Relaxed structures: CoSb2 with Al on 5 of 16 Sb sites

The cell and atoms relaxed within their starting symmetry. The learned potential PET-MAD chose the sites of any additives.

The crystal (Al5Co8Sb11), relaxed in r2SCAN:
24
Lattice="6.4598 0.0014 0.018 3.1922 8.4295 0.2313 3.2118 -0.9313 8.3645" pbc="T T T"
Co 6.646 4.208 0.212
Co 3.012 4.27 0.172
Sb 4.867 5.953 0.645
Sb 8.038 6.141 0.916
Al 6.51 0.393 1.804
Sb 3.114 0.49 1.812
Sb 6.514 3.122 2.529
Sb 3.138 3.317 2.459
Sb 4.804 6.055 3.592
Sb 8.107 6.291 3.871
Co 4.791 3.61 4.331
Co 6.193 7.941 4.338
Co 9.933 7.967 4.4
Co 8.092 3.769 4.455
Sb 4.864 1.08 4.657
Al 8.11 1.375 4.742
Al 9.692 3.562 6.241
Sb 6.34 4.194 6.218
Al 6.425 -0.696 6.502
Sb 6.298 7.088 6.668
Sb 8.028 1.697 7.921
Al 4.808 1.446 8.062
Co 8.047 -0.786 8.355
Co 7.996 7.511 8.463
